Relaxed structures from a DFT study of an N vacancy near the interface of h-BN on monolayer MoS2

They can include metastable forms and reference structures, such as a clean host or a free molecule. Learned potentials proposed many of the starting structures, and made any amorphous part.

A reaction's end (B126H2Mo26N125S52, charge +1), relaxed in HSE06+D3(BJ):
331
Lattice="11.4384 0 0 0 19.8119 0 0 0 16.3476" pbc="T T T"
S 10.253 0.394 1.534
S 7.181 1.156 1.537
S 4.111 1.924 1.528
S 1.012 2.688 1.53
S 9.377 3.438 1.542
S 6.304 4.201 1.542
S 3.221 4.965 1.54
S 0.139 5.723 1.542
S 8.5 6.481 1.545
S 5.419 7.244 1.544
S 2.34 8.005 1.543
S 10.701 8.767 1.544
S 7.619 9.527 1.542
S 4.537 10.284 1.538
S 1.461 11.05 1.54
S 9.822 11.812 1.538
S 6.739 12.568 1.531
S 3.657 13.321 1.523
S 0.581 14.098 1.533
S 8.935 14.847 1.518
S 5.868 15.621 1.517
S 2.776 16.384 1.521
S 11.133 17.151 1.522
S 8.045 17.923 1.518
S 4.978 18.68 1.527
S 1.895 19.442 1.524
Mo 2.342 1.417 3.048
Mo 4.108 15.105 3.039
Mo 9.356 16.636 3.035
Mo 5.42 0.643 3.066
Mo 10.697 2.167 3.071
Mo 7.62 2.928 3.076
Mo 4.543 3.693 3.071
Mo 1.46 4.455 3.071
Mo 9.819 5.212 3.078
Mo 6.74 5.975 3.078
Mo 3.66 6.738 3.076
Mo 0.581 7.498 3.078
Mo 8.94 8.26 3.078
Mo 5.859 9.022 3.076
Mo 2.78 9.784 3.075
Mo 11.141 10.547 3.076
Mo 8.06 11.307 3.071
Mo 4.979 12.065 3.066
Mo 1.901 12.831 3.068
Mo 10.259 13.594 3.065
Mo 7.178 14.35 3.057
Mo 1.016 15.877 3.061
Mo 6.294 17.403 3.056
Mo 3.22 18.168 3.057
Mo 0.134 18.932 3.062
Mo 8.496 19.691 3.066
S 10.255 0.385 4.603
S 7.178 1.146 4.603
S 4.098 1.915 4.596
S 1.025 2.675 4.598
S 9.38 3.433 4.609
S 6.299 4.197 4.609
S 3.221 4.959 4.606
S 0.143 5.719 4.609
S 8.5 6.481 4.611
S 5.418 7.245 4.61
S 2.341 8.007 4.61
S 10.702 8.769 4.61
S 7.618 9.533 4.608
S 4.539 10.294 4.607
S 1.464 11.058 4.607
S 9.82 11.822 4.604
S 6.737 12.581 4.598
S 3.665 13.341 4.593
S 0.58 14.105 4.601
S 8.932 14.868 4.588
S 5.857 15.619 4.585
S 2.809 16.361 4.566
S 11.085 17.137 4.56
S 8.052 17.904 4.588
S 4.978 18.672 4.595
S 1.907 19.469 4.574
H 1.014 17.562 6.248
H 1.756 17.606 6.169
B 8.945 1.844 7.924
B 6.492 2.315 7.928
N 10.313 2.299 7.927
N 7.856 2.783 7.902
B 1.591 3.258 7.936
N 5.4 3.253 7.92
N 2.95 3.725 7.921
B 10.581 3.727 7.912
N 0.503 4.198 7.909
B 8.129 4.204 7.907
B 5.675 4.675 7.904
N 9.492 4.671 7.913
B 3.225 5.148 7.892
N 7.039 5.146 7.914
B 0.774 5.621 7.906
N 4.587 5.619 7.893
N 2.136 6.093 7.889
B 9.763 6.092 7.942
B 7.312 6.565 7.946
N 11.124 6.565 7.936
B 4.86 7.039 7.907
B 2.408 7.512 7.896
N 6.223 7.51 7.945
N 3.771 7.985 7.896
B 11.395 7.984 7.949
N 1.318 8.458 7.92
B 4.043 9.402 7.906
B 1.59 9.873 7.919
N 5.405 9.874 7.934
N 2.951 10.351 7.898
N 0.501 10.822 7.944
B 5.677 11.288 7.931
B 3.223 11.766 7.907
B 0.773 12.233 7.942
N 4.585 12.237 7.91
N 2.13 12.721 7.925
B 7.311 13.177 7.945
B 4.857 13.647 7.938
N 6.218 14.122 7.94
B 4.857 0.43 8.031
N 8.676 0.422 7.954
N 6.218 0.896 7.971
N 3.758 1.359 8.023
B 11.402 1.363 7.988
N 1.317 1.83 7.997
B 4.037 2.783 7.95
N 8.674 7.037 7.973
B 8.945 8.454 7.993
B 6.495 8.927 7.962
N 10.306 8.929 7.989
N 7.856 9.4 7.997
B 10.577 10.344 7.977
B 8.127 10.815 7.983
N 9.489 11.292 7.986
N 7.04 11.764 7.955
B 9.758 12.703 7.967
N 11.122 13.185 7.964
N 8.678 13.658 7.956
B 2.406 14.13 7.978
N 3.761 14.598 7.983
B 11.391 14.584 8.006
N 1.3 15.102 8.036
B 8.944 15.069 7.974
B 6.486 15.531 7.969
N 10.331 15.561 8.025
N 7.857 16.006 7.969
N 5.391 16.476 8.024
B 8.132 17.41 7.993
B 5.678 17.884 8.037
N 9.524 17.881 8.034
N 7.045 18.352 7.995
B 9.755 19.302 8.012
N 11.133 19.727 8.047
B 7.307 19.769 7.972
B 2.398 0.894 8.063
B 4.032 16.001 8.06
B 1.585 16.479 8.139
B 10.586 16.949 8.086
B 0.77 18.817 8.148
N 4.583 18.824 8.089
N 2.92 16.954 8.17
B 3.235 18.36 8.164
N 2.114 19.265 8.163
N 4.854 0.432 11.296
B 8.665 0.434 11.294
N 2.402 0.903 11.293
B 6.215 0.905 11.293
B 3.765 1.377 11.294
N 11.389 1.375 11.286
B 1.313 1.849 11.29
N 8.938 1.847 11.282
N 6.487 2.318 11.279
B 10.299 2.32 11.283
N 4.036 2.79 11.278
B 7.848 2.792 11.278
N 1.585 3.261 11.275
B 5.398 3.263 11.276
B 2.947 3.735 11.274
N 10.572 3.733 11.271
B 0.495 4.206 11.271
N 8.121 4.205 11.267
N 5.67 4.677 11.264
B 9.482 4.678 11.267
N 3.219 5.148 11.263
B 7.031 5.149 11.264
N 0.768 5.619 11.261
B 4.58 5.62 11.262
B 2.129 6.092 11.262
N 9.755 6.091 11.259
N 7.303 6.563 11.257
B 11.116 6.563 11.26
N 4.852 7.035 11.256
B 8.665 7.035 11.259
N 2.401 7.506 11.257
B 6.214 7.506 11.258
B 3.763 7.978 11.259
N 11.389 7.978 11.257
B 1.312 8.449 11.26
N 8.938 8.45 11.257
N 6.486 8.922 11.257
B 10.299 8.921 11.261
N 4.035 9.393 11.259
B 7.848 9.393 11.261
N 1.585 9.865 11.263
B 5.397 9.864 11.262
B 2.946 10.335 11.267
N 10.572 10.337 11.264
B 0.495 10.807 11.27
N 8.121 10.809 11.264
N 5.67 11.281 11.267
B 9.482 11.278 11.271
N 3.219 11.752 11.273
B 7.032 11.751 11.273
N 0.768 12.224 11.277
B 4.581 12.222 11.278
B 2.13 12.693 11.284
N 9.755 12.696 11.277
N 7.304 13.168 11.28
B 11.117 13.164 11.286
N 4.853 13.639 11.286
B 8.666 13.637 11.287
N 2.402 14.111 11.29
B 6.215 14.11 11.292
B 3.765 14.581 11.299
N 11.39 14.582 11.288
B 1.313 15.052 11.298
N 8.939 15.054 11.291
N 6.488 15.526 11.297
B 10.299 15.524 11.297
N 4.037 15.998 11.302
B 7.849 15.997 11.301
N 1.585 16.469 11.289
B 5.399 16.47 11.308
B 2.949 16.941 11.308
N 10.572 16.941 11.286
B 0.496 17.413 11.3
N 8.122 17.413 11.298
N 5.671 17.885 11.304
B 9.482 17.886 11.3
N 3.22 18.357 11.303
B 7.032 18.358 11.304
N 0.768 18.828 11.287
B 4.583 18.83 11.309
B 2.132 19.302 11.304
N 9.755 19.3 11.291
N 7.305 19.772 11.293
B 11.116 19.774 11.297
B 2.398 0.902 14.541
N 3.759 1.373 14.546
N 8.663 7.035 14.536
B 8.935 8.45 14.516
B 6.485 8.921 14.546
N 10.296 8.922 14.522
N 7.846 9.392 14.51
B 10.568 10.336 14.546
B 8.118 10.806 14.535
N 9.479 11.279 14.541
N 2.944 16.941 14.539
B 3.216 18.356 14.522
N 4.576 18.828 14.527
N 2.126 19.298 14.515
B 4.848 0.431 14.552
N 8.662 0.43 14.631
N 6.21 0.902 14.591
B 11.386 1.373 14.597
N 1.309 1.844 14.573
B 8.935 1.846 14.637
B 6.483 2.317 14.616
N 10.297 2.317 14.631
B 4.032 2.788 14.59
N 7.845 2.789 14.639
B 1.581 3.26 14.603
N 5.394 3.26 14.611
N 2.943 3.731 14.608
B 10.569 3.733 14.623
N 0.492 4.204 14.618
B 8.118 4.205 14.62
B 5.667 4.676 14.615
N 9.48 4.677 14.612
B 3.216 5.148 14.624
N 7.029 5.148 14.602
B 0.764 5.62 14.61
N 4.578 5.619 14.619
N 2.126 6.091 14.623
B 9.752 6.092 14.573
B 7.302 6.563 14.565
N 11.113 6.564 14.576
B 4.851 7.035 14.601
B 2.398 7.507 14.614
N 6.213 7.506 14.561
N 3.761 7.978 14.612
B 11.385 7.979 14.562
N 1.308 8.45 14.591
B 4.034 9.392 14.606
B 1.581 9.864 14.601
N 5.396 9.864 14.576
N 2.943 10.336 14.623
N 0.491 10.808 14.585
B 5.667 11.278 14.589
B 3.216 11.751 14.632
N 7.029 11.75 14.566
B 0.764 12.222 14.612
N 4.578 12.222 14.625
N 2.126 12.695 14.636
B 9.751 12.693 14.587
B 7.3 13.165 14.6
N 11.113 13.166 14.609
B 4.85 13.638 14.623
N 8.662 13.637 14.605
B 2.399 14.11 14.621
N 6.211 14.11 14.618
N 3.76 14.583 14.614
B 11.386 14.581 14.617
N 1.31 15.054 14.604
B 8.934 15.052 14.627
B 6.483 15.525 14.615
N 10.297 15.525 14.622
B 4.032 15.998 14.578
N 7.845 15.997 14.628
B 1.583 16.469 14.569
N 5.394 16.47 14.581
B 10.57 16.94 14.607
N 0.493 17.412 14.563
B 8.117 17.412 14.621
B 5.666 17.885 14.568
N 9.48 17.884 14.618
N 7.027 18.356 14.597
B 0.765 18.827 14.553
B 9.752 19.299 14.615
B 7.3 19.771 14.609
N 11.114 19.769 14.584

A reaction's end (B126H2Mo26N125S52, charge +1), relaxed in HSE06+D3(BJ):
331
Lattice="11.4384 0 0 0 19.8119 0 0 0 16.3476" pbc="T T T"
S 1.219 0.021 1.535
S 9.58 0.786 1.537
S 6.5 1.55 1.538
S 3.422 2.311 1.536
S 0.339 3.073 1.537
S 8.699 3.835 1.543
S 5.622 4.595 1.544
S 2.542 5.355 1.545
S 10.897 6.119 1.547
S 7.818 6.88 1.548
S 4.743 7.64 1.549
S 6.94 9.925 1.549
S 3.863 10.685 1.549
S 9.139 12.208 1.55
S 6.06 12.966 1.546
S 2.978 13.726 1.543
S 11.339 14.493 1.548
S 8.26 15.249 1.541
S 5.18 16.016 1.536
S 2.096 16.779 1.538
S 10.46 17.542 1.538
S 7.378 18.309 1.535
S 4.296 19.072 1.535
S 1.662 8.403 1.55
S 10.018 9.166 1.55
S 0.781 11.45 1.551
Mo 7.819 0.276 3.069
Mo 4.739 1.038 3.07
Mo 1.661 1.804 3.066
Mo 10.02 2.562 3.072
Mo 6.94 3.324 3.076
Mo 3.861 4.084 3.076
Mo 0.78 4.846 3.077
Mo 9.139 5.609 3.08
Mo 6.061 6.37 3.081
Mo 2.982 7.131 3.082
Mo 11.339 7.895 3.083
Mo 8.259 8.656 3.084
Mo 5.182 9.417 3.083
Mo 2.103 10.18 3.084
Mo 10.459 10.942 3.084
Mo 7.38 11.701 3.082
Mo 4.301 12.463 3.08
Mo 1.221 13.227 3.082
Mo 9.578 13.987 3.081
Mo 6.498 14.747 3.075
Mo 3.421 15.509 3.067
Mo 0.339 16.274 3.076
Mo 8.695 17.035 3.067
Mo 5.617 17.8 3.067
Mo 2.54 18.561 3.068
Mo 10.896 19.325 3.069
S 1.22 0.028 4.588
S 9.579 0.785 4.603
S 6.499 1.545 4.604
S 3.419 2.305 4.604
S 0.342 3.066 4.606
S 8.7 3.829 4.609
S 5.621 4.589 4.611
S 2.542 5.349 4.611
S 10.898 6.113 4.613
S 7.819 6.876 4.615
S 4.743 7.637 4.615
S 1.663 8.4 4.616
S 10.018 9.164 4.617
S 6.94 9.925 4.617
S 3.864 10.688 4.616
S 0.782 11.451 4.616
S 9.138 12.211 4.616
S 6.06 12.973 4.612
S 2.982 13.738 4.61
S 11.339 14.499 4.615
S 8.257 15.259 4.607
S 5.176 16.021 4.602
S 2.108 16.775 4.598
S 10.448 17.545 4.6
S 7.377 18.308 4.6
S 4.298 19.072 4.6
H 0.837 17.886 6.662
B 1.024 18.86 7.327
N 2.36 19.199 7.713
N 11.346 19.666 7.713
B 0.178 1.27 7.848
N 8.902 0.281 7.948
B 2.637 0.8 7.854
N 3.996 1.245 7.934
N 1.541 1.73 7.853
B 9.165 1.709 7.919
B 6.713 2.177 7.932
N 10.522 2.191 7.916
N 8.074 2.646 7.917
B 4.265 2.663 7.926
B 1.812 3.143 7.91
N 5.627 3.123 7.918
N 3.174 3.603 7.925
B 10.795 3.608 7.931
N 0.718 4.076 7.941
B 8.344 4.066 7.91
B 5.894 4.541 7.907
N 9.704 4.542 7.931
B 3.443 5.017 7.945
N 7.255 5.009 7.899
N 4.804 5.483 7.925
B 7.524 6.425 7.907
B 5.072 6.897 7.928
N 8.884 6.897 7.935
N 6.432 7.367 7.905
B 9.153 8.309 7.94
B 6.7 8.78 7.9
B 4.25 9.249 7.938
N 8.061 9.251 7.904
N 5.609 9.725 7.899
B 8.327 10.661 7.899
B 5.877 11.136 7.889
N 9.69 11.131 7.919
B 3.433 11.599 7.92
N 7.237 11.61 7.881
B 0.978 12.059 7.937
N 4.788 12.087 7.898
N 2.338 12.543 7.921
B 9.952 12.535 7.921
B 7.501 13.019 7.907
N 11.32 13.003 7.937
B 5.06 13.498 7.922
N 8.866 13.488 7.921
B 2.62 13.939 7.942
N 6.418 13.976 7.932
B 3.418 18.248 7.89
B 10.007 19.177 7.887
B 5.077 0.296 7.956
N 6.443 0.755 7.97
B 0.989 5.489 7.977
N 2.351 5.956 7.983
B 9.975 5.957 7.954
N 11.336 6.427 7.993
B 2.62 7.368 7.991
B 0.168 7.838 8.002
N 3.981 7.838 7.961
N 1.529 8.308 8.012
N 10.514 8.779 7.979
B 1.8 9.716 7.98
N 3.159 10.192 7.951
B 10.782 10.187 7.957
N 0.707 10.658 7.966
B 0.147 14.389 7.991
N 3.961 14.449 7.951
N 1.505 14.883 8.001
B 9.119 14.888 7.976
N 10.505 15.348 8.028
B 6.684 15.388 7.981
B 4.228 15.861 7.988
N 8.06 15.858 8.006
N 5.589 16.335 8.001
N 3.096 16.823 8.013
B 8.347 17.267 8.026
B 5.884 17.747 8.01
N 9.761 17.738 8.033
N 7.262 18.208 8.023
N 4.789 18.686 7.973
B 7.534 19.629 7.99
B 1.826 16.226 8.106
B 10.714 16.713 8.131
H 0.639 16.931 8.453
N 2.617 0.758 11.244
N 0.166 1.23 11.244
B 1.527 1.703 11.249
N 0.983 18.683 11.244
N 5.068 0.287 11.256
B 8.88 0.289 11.26
B 6.43 0.761 11.262
B 3.979 1.232 11.255
N 9.153 1.702 11.256
N 6.702 2.174 11.26
B 10.514 2.175 11.255
N 4.251 2.645 11.257
B 8.063 2.647 11.262
N 1.799 3.116 11.253
B 5.612 3.118 11.262
B 3.161 3.589 11.259
N 10.787 3.588 11.257
B 0.71 4.061 11.259
N 8.335 4.06 11.261
N 5.884 4.532 11.263
B 9.697 4.532 11.262
N 3.433 5.003 11.261
B 7.246 5.004 11.264
N 0.982 5.475 11.261
B 4.795 5.475 11.264
B 2.344 5.947 11.264
N 9.969 5.947 11.263
N 7.518 6.418 11.263
B 11.331 6.418 11.264
N 5.067 6.89 11.264
B 8.88 6.89 11.265
N 2.616 7.362 11.264
B 6.429 7.361 11.265
N 0.165 7.834 11.264
B 3.978 7.833 11.265
B 1.527 8.304 11.267
N 9.152 8.305 11.264
N 6.701 8.777 11.264
B 10.514 8.775 11.267
N 4.25 9.249 11.265
B 8.063 9.247 11.267
N 1.799 9.721 11.267
B 5.612 9.719 11.267
B 3.161 10.191 11.27
N 10.786 10.192 11.267
B 0.71 10.662 11.272
N 8.335 10.664 11.267
N 5.885 11.136 11.267
B 9.697 11.133 11.272
N 3.434 11.608 11.27
B 7.246 11.606 11.271
N 0.983 12.079 11.273
B 4.795 12.078 11.272
B 2.345 12.548 11.277
N 9.97 12.551 11.273
N 7.519 13.023 11.271
B 11.331 13.019 11.28
N 5.068 13.495 11.271
B 8.88 13.492 11.278
N 2.617 13.966 11.273
B 6.43 13.965 11.275
N 0.166 14.438 11.273
B 3.98 14.437 11.276
B 1.528 14.907 11.277
N 9.154 14.91 11.273
N 6.703 15.382 11.269
B 10.514 15.379 11.278
N 4.251 15.854 11.265
B 8.064 15.853 11.276
N 1.8 16.325 11.25
B 5.614 16.326 11.271
B 3.165 16.799 11.265
N 10.788 16.796 11.251
B 0.711 17.271 11.265
N 8.337 17.269 11.264
N 5.885 17.741 11.261
B 9.696 17.743 11.265
N 3.434 18.212 11.252
B 7.247 18.214 11.267
B 4.797 18.686 11.261
B 2.345 19.157 11.251
N 9.971 19.155 11.252
N 7.519 19.627 11.259
B 11.332 19.629 11.251
N 2.344 5.948 14.541
N 11.332 6.419 14.533
B 2.615 7.363 14.534
B 0.165 7.833 14.525
N 1.526 8.305 14.512
N 10.514 8.776 14.547
B 1.798 9.719 14.546
N 8.062 15.854 14.541
N 5.612 16.325 14.529
B 8.334 17.268 14.528
B 5.884 17.739 14.517
N 7.245 18.211 14.503
N 4.795 18.682 14.535
B 7.517 19.626 14.535
B 5.067 0.285 14.56
N 8.878 0.286 14.561
B 2.616 0.758 14.613
N 6.428 0.757 14.553
B 0.164 1.23 14.621
N 3.978 1.228 14.597
N 1.527 1.702 14.629
B 9.151 1.701 14.597
B 6.7 2.172 14.595
N 10.513 2.173 14.616
B 4.25 2.645 14.609
N 8.062 2.644 14.607
B 1.799 3.118 14.608
N 5.611 3.116 14.614
N 3.161 3.589 14.605
B 10.787 3.589 14.603
N 0.71 4.061 14.587
B 8.336 4.06 14.617
B 5.884 4.532 14.621
N 9.698 4.532 14.599
B 3.432 5.005 14.583
N 7.246 5.003 14.627
B 0.982 5.476 14.55
N 4.794 5.476 14.601
B 9.971 5.947 14.574
B 7.519 6.419 14.617
B 5.066 6.891 14.596
N 8.881 6.89 14.59
N 6.428 7.362 14.618
N 3.977 7.834 14.562
B 9.153 8.305 14.585
B 6.701 8.777 14.623
B 4.249 9.248 14.585
N 8.064 9.248 14.619
N 5.611 9.72 14.624
N 3.159 10.192 14.572
B 10.786 10.191 14.572
N 0.709 10.663 14.563
B 8.336 10.663 14.627
B 5.883 11.135 14.634
N 9.697 11.135 14.61
B 3.432 11.606 14.607
N 7.246 11.607 14.642
B 0.981 12.077 14.603
N 4.794 12.079 14.627
N 2.343 12.55 14.613
B 9.969 12.55 14.619
B 7.518 13.023 14.62
N 11.33 13.022 14.62
B 5.067 13.494 14.611
N 8.88 13.495 14.613
B 2.616 13.965 14.621
N 6.429 13.967 14.595
B 0.164 14.437 14.624
N 3.978 14.438 14.602
N 1.526 14.909 14.625
B 9.151 14.91 14.587
B 6.701 15.382 14.553
N 10.513 15.382 14.6
B 4.251 15.853 14.572
B 1.799 16.325 14.611
N 3.162 16.796 14.581
B 10.785 16.797 14.59
N 0.709 17.268 14.606
N 9.695 17.74 14.552
B 3.434 18.211 14.574
B 0.982 18.683 14.611
N 2.344 19.154 14.605
B 9.968 19.155 14.574
N 11.33 19.626 14.609
